Relaxed surfaces of TaPd12In3 (Cmmm)

Miller indices refer to the conventional cell with roughly a = 8.0 Å, b = 15.9 Å, c = 4.0 Å. A slab's termination, or an adsorbate's site, needn't be the most stable one. Unless it was free, the lattice is the bulk crystal's, which may come from another functional.

A (241) slab with H added as an adsorbate (1 H, 12 In, 48 Pd and 4 Ta atoms), relaxed in RPBE with the first 32 atoms held:
65
Lattice="9.9412 0 0 0.0639 11.4594 0 0 0 22.0617" pbc="T T F"
In 3.338 5.699 6.236
In 8.339 8.566 6.222
In 3.392 11.421 6.234
Pd 8.307 0.096 6.254
Pd 0.768 1.458 6.263
Pd 5.905 1.482 6.29
Pd 3.354 2.846 6.32
Pd 0.752 4.223 6.306
Pd 5.907 4.256 6.32
Pd 8.28 5.6 6.308
Pd 0.827 7.094 6.326
Pd 5.874 7.083 6.347
Pd 3.376 8.551 6.342
Pd 0.861 10.033 6.28
Pd 5.884 10.001 6.325
Ta 8.32 2.824 6.557
Pd 4.184 1.385 8.615
Pd 9.13 1.431 8.591
In 1.703 2.832 8.599
Pd 6.682 2.893 8.606
Pd 4.249 4.305 8.638
Pd 9.077 4.275 8.612
Pd 1.704 5.692 8.628
Ta 6.657 5.706 8.556
Pd 9.07 7.077 8.628
In 1.683 8.553 8.575
Pd 9.152 9.974 8.599
Pd 1.739 11.412 8.604
In 6.72 11.422 8.577
Pd 4.258 7.11 8.66
Pd 6.646 8.484 8.66
Pd 4.239 9.937 8.661
Pd 7.448 1.379 10.949
Pd 7.463 4.289 10.899
Pd 5.049 5.745 10.906
Pd 7.443 7.118 10.901
Pd 2.623 7.152 10.929
Pd 0.054 8.547 10.947
Pd 7.446 9.925 10.932
Pd 5.021 11.337 10.945
Pd 2.5 1.335 10.978
Pd 0.018 2.805 10.969
In 4.98 2.806 10.981
Pd 2.543 4.253 10.958
In 0.067 5.674 10.981
Ta 5.043 8.525 11.004
Pd 2.616 9.96 10.956
In 9.995 11.399 10.98
Ta 3.375 11.403 13.02
Pd 5.818 4.222 13.235
Pd 8.32 5.676 13.222
Pd 0.93 7.121 13.229
Pd 5.828 7.147 13.215
Pd 3.409 8.61 13.238
Pd 5.766 9.975 13.244
Pd 0.885 1.336 13.336
Pd 5.701 1.284 13.274
Pd 3.319 2.696 13.293
In 8.303 2.803 13.333
Pd 0.892 4.203 13.275
In 3.36 5.659 13.345
In 8.357 8.533 13.338
Pd 0.959 9.978 13.288
Pd 8.325 11.383 13.259
H 1.598 11.373 14.265

A (241) slab with H added as an adsorbate (1 H, 12 In, 48 Pd and 4 Ta atoms), relaxed in RPBE with the first 32 atoms held:
65
Lattice="9.9412 0 0 0.0639 11.4594 0 0 0 22.0617" pbc="T T F"
In 3.338 5.699 6.236
In 8.339 8.566 6.222
In 3.392 11.421 6.234
Pd 8.307 0.096 6.254
Pd 0.768 1.458 6.263
Pd 5.905 1.482 6.29
Pd 3.354 2.846 6.32
Pd 0.752 4.223 6.306
Pd 5.907 4.256 6.32
Pd 8.28 5.6 6.308
Pd 0.827 7.094 6.326
Pd 5.874 7.083 6.347
Pd 3.376 8.551 6.342
Pd 0.861 10.033 6.28
Pd 5.884 10.001 6.325
Ta 8.32 2.824 6.557
Pd 4.184 1.385 8.615
Pd 9.13 1.431 8.591
In 1.703 2.832 8.599
Pd 6.682 2.893 8.606
Pd 4.249 4.305 8.638
Pd 9.077 4.275 8.612
Pd 1.704 5.692 8.628
Ta 6.657 5.706 8.556
Pd 9.07 7.077 8.628
In 1.683 8.553 8.575
Pd 9.152 9.974 8.599
Pd 1.739 11.412 8.604
In 6.72 11.422 8.577
Pd 4.258 7.11 8.66
Pd 6.646 8.484 8.66
Pd 4.239 9.937 8.661
Pd 7.454 1.385 10.944
Pd 7.463 4.294 10.901
Pd 5.057 5.749 10.911
Pd 7.442 7.12 10.91
Pd 2.636 7.157 10.94
Pd 0.06 8.538 10.928
Pd 7.447 9.926 10.933
Pd 2.506 1.34 10.97
Pd 0.018 2.816 10.959
In 4.981 2.81 10.981
Pd 2.548 4.252 10.957
In 0.079 5.676 10.984
Ta 5.045 8.523 10.985
Pd 2.629 9.951 10.955
Pd 5.023 11.335 10.963
In 9.999 11.397 10.959
Ta 3.38 11.411 13.001
Pd 5.82 4.232 13.232
Pd 8.324 5.68 13.217
Pd 0.933 7.135 13.228
Pd 1.009 10.003 13.244
Pd 8.347 11.386 13.239
Pd 0.929 1.308 13.298
Pd 5.738 1.291 13.263
Pd 3.333 2.671 13.307
In 8.308 2.809 13.328
Pd 0.896 4.193 13.279
In 3.356 5.648 13.33
Pd 5.816 7.169 13.256
In 8.378 8.533 13.318
Pd 3.425 8.628 13.299
Pd 5.788 9.973 13.289
H 5.022 8.574 14.222

A (241) slab with H added as an adsorbate (1 H, 12 In, 48 Pd and 4 Ta atoms), relaxed in RPBE with the first 32 atoms held:
65
Lattice="9.9412 0 0 0.0639 11.4594 0 0 0 22.0617" pbc="T T F"
In 3.338 5.699 6.236
In 8.339 8.566 6.222
In 3.392 11.421 6.234
Pd 8.307 0.096 6.254
Pd 0.768 1.458 6.263
Pd 5.905 1.482 6.29
Pd 3.354 2.846 6.32
Pd 0.752 4.223 6.306
Pd 5.907 4.256 6.32
Pd 8.28 5.6 6.308
Pd 0.827 7.094 6.326
Pd 5.874 7.083 6.347
Pd 3.376 8.551 6.342
Pd 0.861 10.033 6.28
Pd 5.884 10.001 6.325
Ta 8.32 2.824 6.557
Pd 4.184 1.385 8.615
Pd 9.13 1.431 8.591
In 1.703 2.832 8.599
Pd 6.682 2.893 8.606
Pd 4.249 4.305 8.638
Pd 9.077 4.275 8.612
Pd 1.704 5.692 8.628
Ta 6.657 5.706 8.556
Pd 9.07 7.077 8.628
In 1.683 8.553 8.575
Pd 9.152 9.974 8.599
Pd 1.739 11.412 8.604
In 6.72 11.422 8.577
Pd 4.258 7.11 8.66
Pd 6.646 8.484 8.66
Pd 4.239 9.937 8.661
Pd 7.459 1.389 10.95
Pd 7.469 4.298 10.905
Pd 5.054 5.743 10.901
Pd 7.448 7.113 10.904
Pd 2.628 7.15 10.94
Pd 0.065 8.53 10.941
Pd 7.456 9.919 10.927
Pd 2.626 9.95 10.949
Pd 2.509 1.338 10.969
Pd 0.029 2.816 10.964
In 4.987 2.806 10.98
Pd 2.55 4.247 10.969
In 0.082 5.674 11.008
Ta 5.048 8.519 11.004
Pd 5.023 11.335 10.956
In 9.997 11.393 10.958
Ta 3.386 11.403 13.002
Pd 5.817 4.235 13.224
Pd 5.826 7.138 13.207
Pd 3.416 8.624 13.248
Pd 1.01 10.002 13.248
Pd 5.793 9.969 13.241
Pd 8.35 11.382 13.241
Pd 0.931 1.311 13.288
Pd 5.733 1.286 13.272
Pd 3.327 2.672 13.297
In 8.31 2.817 13.338
In 3.353 5.658 13.346
Pd 8.355 5.681 13.286
Pd 0.915 7.106 13.31
In 8.364 8.525 13.335
Pd 0.886 4.218 13.355
H 0.059 5.679 14.145

A (241) slab with O added as an adsorbate (12 In, 1 O, 48 Pd and 4 Ta atoms), relaxed in RPBE with the first 32 atoms held:
65
Lattice="9.9412 0 0 0.0639 11.4594 0 0 0 22.0617" pbc="T T F"
In 3.338 5.699 6.236
In 8.339 8.566 6.222
In 3.392 11.421 6.234
Pd 8.307 0.096 6.254
Pd 0.768 1.458 6.263
Pd 5.905 1.482 6.29
Pd 3.354 2.846 6.32
Pd 0.752 4.223 6.306
Pd 5.907 4.256 6.32
Pd 8.28 5.6 6.308
Pd 0.827 7.094 6.326
Pd 5.874 7.083 6.347
Pd 3.376 8.551 6.342
Pd 0.861 10.033 6.28
Pd 5.884 10.001 6.325
Ta 8.32 2.824 6.557
Pd 4.184 1.385 8.615
Pd 9.13 1.431 8.591
In 1.703 2.832 8.599
Pd 6.682 2.893 8.606
Pd 4.249 4.305 8.638
Pd 9.077 4.275 8.612
Pd 1.704 5.692 8.628
Ta 6.657 5.706 8.556
Pd 9.07 7.077 8.628
In 1.683 8.553 8.575
Pd 9.152 9.974 8.599
Pd 1.739 11.412 8.604
In 6.72 11.422 8.577
Pd 4.258 7.11 8.66
Pd 6.646 8.484 8.66
Pd 4.239 9.937 8.661
Pd 7.464 1.383 10.936
Pd 0.019 2.826 10.95
Pd 7.46 4.292 10.896
Pd 5.051 5.743 10.898
Pd 2.627 7.145 10.934
Pd 7.442 7.115 10.895
Pd 0.053 8.525 10.927
Pd 7.462 9.922 10.923
Pd 2.627 9.951 10.935
Pd 5.022 11.333 10.945
In 0.08 11.4 10.946
Pd 2.516 1.333 10.956
In 4.974 2.793 10.969
Pd 2.547 4.259 10.954
In 0.074 5.678 10.982
Ta 5.028 8.555 10.988
Pd 0.88 1.345 13.244
Pd 5.773 1.323 13.227
Pd 5.825 4.242 13.221
Pd 8.327 5.68 13.219
Pd 0.926 7.121 13.238
Pd 5.84 7.129 13.197
Pd 3.419 8.581 13.213
Pd 0.96 9.984 13.206
Pd 5.828 9.953 13.208
Pd 8.343 11.379 13.224
Pd 3.325 2.744 13.253
In 8.308 2.815 13.323
Pd 0.884 4.215 13.277
In 3.358 5.66 13.348
In 8.369 8.522 13.331
Ta 3.384 11.401 13.361
O 3.347 11.417 15.115

A (241) slab (12 In, 48 Pd and 4 Ta atoms), relaxed in RPBE with the first 32 atoms held:
64
Lattice="9.9412 0 0 0.0639 11.4594 0 0 0 22.0617" pbc="T T F"
In 3.338 5.699 6.236
In 8.339 8.566 6.222
In 3.392 11.421 6.234
Pd 8.307 0.096 6.254
Pd 0.768 1.458 6.263
Pd 5.905 1.482 6.29
Pd 3.354 2.846 6.32
Pd 0.752 4.223 6.306
Pd 5.907 4.256 6.32
Pd 8.28 5.6 6.308
Pd 0.827 7.094 6.326
Pd 5.874 7.083 6.347
Pd 3.376 8.551 6.342
Pd 0.861 10.033 6.28
Pd 5.884 10.001 6.325
Ta 8.32 2.824 6.557
Pd 4.184 1.385 8.615
Pd 9.13 1.431 8.591
In 1.703 2.832 8.599
Pd 6.682 2.893 8.606
Pd 4.249 4.305 8.638
Pd 9.077 4.275 8.612
Pd 1.704 5.692 8.628
Ta 6.657 5.706 8.556
Pd 9.07 7.077 8.628
In 1.683 8.553 8.575
Pd 9.152 9.974 8.599
Pd 1.739 11.412 8.604
In 6.72 11.422 8.577
Pd 4.258 7.11 8.66
Pd 6.646 8.484 8.66
Pd 4.239 9.937 8.661
Pd 7.456 1.384 10.946
Pd 7.465 4.293 10.9
Pd 5.055 5.745 10.903
Pd 7.445 7.119 10.902
Pd 2.632 7.153 10.933
Pd 0.057 8.537 10.934
Pd 7.454 9.925 10.925
Pd 2.624 9.955 10.948
Pd 2.509 1.341 10.967
Pd 0.022 2.817 10.957
In 4.985 2.808 10.982
Pd 2.552 4.254 10.961
In 0.079 5.676 10.985
Ta 5.045 8.526 11.006
Pd 5.022 11.338 10.955
In 10 11.397 10.96
Ta 3.383 11.407 13.001
Pd 5.819 4.225 13.234
Pd 8.328 5.676 13.218
Pd 0.934 7.133 13.233
Pd 5.829 7.146 13.214
Pd 5.794 9.972 13.241
Pd 8.351 11.383 13.241
Pd 0.93 1.312 13.295
Pd 5.734 1.286 13.27
Pd 3.334 2.671 13.305
In 8.309 2.807 13.328
Pd 0.901 4.196 13.277
In 3.364 5.661 13.338
In 8.364 8.53 13.326
Pd 3.422 8.629 13.25
Pd 1.01 10.008 13.254
